Relaxed crystal structures

LuMg2 (Fd-3m), relaxed in r2SCAN:
{"group": "Fd-3m", "origin": 2, "cell": {"a": 8.401}, "sites": [["Lu", "8a", 0.125, 0.125, 0.125], ["Mg", "16d", 0.5, 0.5, 0.5]]}

DyAl2 (Fd-3m), relaxed in r2SCAN:
{"group": "Fd-3m", "origin": 2, "cell": {"a": 7.827}, "sites": [["Dy", "8a", 0.125, 0.125, 0.125], ["Al", "16d", 0.5, 0.5, 0.5]]}

KBi2 (Fd-3m), relaxed in r2SCAN:
{"group": "Fd-3m", "origin": 2, "cell": {"a": 9.524}, "sites": [["K", "8a", 0.125, 0.125, 0.125], ["Bi", "16d", 0.5, 0.5, 0.5]]}

YbNi2 (Fd-3m), relaxed in r2SCAN:
{"group": "Fd-3m", "origin": 2, "cell": {"a": 7.051}, "sites": [["Yb", "8a", 0.125, 0.125, 0.125], ["Ni", "16d", 0.5, 0.5, 0.5]]}

MgCu2 (Fd-3m), relaxed in r2SCAN:
{"group": "Fd-3m", "origin": 2, "cell": {"a": 6.957}, "sites": [["Mg", "8a", 0.125, 0.125, 0.125], ["Cu", "16d", 0.5, 0.5, 0.5]]}

CaAl2 (Fd-3m), relaxed in r2SCAN:
{"group": "Fd-3m", "origin": 2, "cell": {"a": 7.983}, "sites": [["Ca", "8a", 0.125, 0.125, 0.125], ["Al", "16d", 0.5, 0.5, 0.5]]}

TbAl2 (Fd-3m), relaxed in r2SCAN:
{"group": "Fd-3m", "origin": 2, "cell": {"a": 7.854}, "sites": [["Tb", "8a", 0.125, 0.125, 0.125], ["Al", "16d", 0.5, 0.5, 0.5]]}

LaNi2 (Fd-3m), relaxed in r2SCAN:
{"group": "Fd-3m", "origin": 2, "cell": {"a": 7.311}, "sites": [["La", "8a", 0.125, 0.125, 0.125], ["Ni", "16d", 0.5, 0.5, 0.5]]}

CsBi2 (Fd-3m), relaxed in r2SCAN:
{"group": "Fd-3m", "origin": 2, "cell": {"a": 9.785}, "sites": [["Cs", "8a", 0.125, 0.125, 0.125], ["Bi", "16d", 0.5, 0.5, 0.5]]}
